Relaxed structures: Mg2CuGaS4

In Mg2CuGaS4, every S atom was replaced by Se or Te. Each began in the structure of Mg2CuGaS4, and the atoms and the lattice relaxed within its symmetry.

Mg2CuGaS4 (I-42m), relaxed in LDA (Quantum ESPRESSO):
{"group": "I-42m", "cell": {"a": 5.392, "c": 10.832}, "sites": [["Cu", "2a", 0, 0, 0], ["Ga", "2b", 0, 0, 0.5], ["Mg", "4d", 0, 0.5, 0.25], ["S", "8i", 0.2498, 0.2498, 0.615]]}

Mg2CuGaS4 (I-42m), relaxed in BEEF-vdW (VASP):
{"group": "I-42m", "cell": {"a": 5.574, "c": 10.985}, "sites": [["Cu", "2a", 0, 0, 0], ["Ga", "2b", 0, 0, 0.5], ["Mg", "4d", 0, 0.5, 0.25], ["S", "8i", 0.2451, 0.2451, 0.6176]]}

Mg2CuGaS4 (I-42m), relaxed in MS2 (GPAW):
{"group": "I-42m", "cell": {"a": 5.513, "c": 10.913}, "sites": [["Cu", "2a", 0, 0, 0], ["Ga", "2b", 0, 0, 0.5], ["Mg", "4d", 0, 0.5, 0.25], ["S", "8i", 0.2472, 0.2472, 0.617]]}

Mg2CuGaSe4 (I-42m), relaxed in LDA (Quantum ESPRESSO):
{"group": "I-42m", "cell": {"a": 5.67, "c": 11.417}, "sites": [["Cu", "2a", 0, 0, 0], ["Ga", "2b", 0, 0, 0.5], ["Mg", "4d", 0, 0.5, 0.25], ["Se", "8i", 0.2485, 0.2485, 0.1153]]}

Mg2CuGaSe4 (I-42m), relaxed in BEEF-vdW (VASP):
{"group": "I-42m", "cell": {"a": 5.885, "c": 11.636}, "sites": [["Cu", "2a", 0, 0, 0], ["Ga", "2b", 0, 0, 0.5], ["Mg", "4d", 0, 0.5, 0.25], ["Se", "8i", 0.2477, 0.2477, 0.6178]]}

Mg2CuGaTe4 (I-42m), relaxed in LDA (Quantum ESPRESSO):
{"group": "I-42m", "cell": {"a": 6.11, "c": 12.444}, "sites": [["Cu", "2a", 0, 0, 0], ["Ga", "2b", 0, 0, 0.5], ["Mg", "4d", 0, 0.5, 0.25], ["Te", "8i", 0.2451, 0.2451, 0.1148]]}

Mg2CuGaTe4 (I-42m), relaxed in BEEF-vdW (VASP):
{"group": "I-42m", "cell": {"a": 6.336, "c": 12.726}, "sites": [["Cu", "2a", 0, 0, 0], ["Ga", "2b", 0, 0, 0.5], ["Mg", "4d", 0, 0.5, 0.25], ["Te", "8i", 0.2475, 0.2475, 0.1167]]}

Mg2CuGaTe4 (I-42m), relaxed in MS2 (GPAW):
{"group": "I-42m", "cell": {"a": 6.188, "c": 12.555}, "sites": [["Cu", "2a", 0, 0, 0], ["Ga", "2b", 0, 0, 0.5], ["Mg", "4d", 0, 0.5, 0.25], ["Te", "8i", 0.2454, 0.2454, 0.114]]}

Mg2CuGaSe4 (I-42m), held on the lattice of Mg2CuGaS4, relaxed in r2SCAN (VASP):
{"group": "I-42m", "cell": {"a": 5.49, "c": 10.912}, "sites": [["Cu", "2a", 0, 0, 0], ["Ga", "2b", 0, 0, 0.5], ["Mg", "4d", 0, 0.5, 0.25], ["Se", "8i", 0.2491, 0.2491, 0.1175]]}

Mg2CuGaSe4 (I-42m), held on the lattice of Mg2CuGaS4, relaxed in PBEsol (VASP):
{"group": "I-42m", "cell": {"a": 5.457, "c": 10.92}, "sites": [["Cu", "2a", 0, 0, 0], ["Ga", "2b", 0, 0, 0.5], ["Mg", "4d", 0, 0.5, 0.25], ["Se", "8i", 0.2477, 0.2477, 0.1167]]}

Mg2CuGaSe4 (I-42m), held on the lattice of Mg2CuGaS4, relaxed in LDA (Quantum ESPRESSO):
{"group": "I-42m", "cell": {"a": 5.391, "c": 10.832}, "sites": [["Cu", "2a", 0, 0, 0], ["Ga", "2b", 0, 0, 0.5], ["Mg", "4d", 0, 0.5, 0.25], ["Se", "8i", 0.2472, 0.2472, 0.1169]]}

Mg2CuGaSe4 (I-42m), held on the lattice of Mg2CuGaS4, relaxed in BEEF-vdW (VASP):
{"group": "I-42m", "cell": {"a": 5.574, "c": 10.985}, "sites": [["Cu", "2a", 0, 0, 0], ["Ga", "2b", 0, 0, 0.5], ["Mg", "4d", 0, 0.5, 0.25], ["Se", "8i", 0.2495, 0.2495, 0.1184]]}
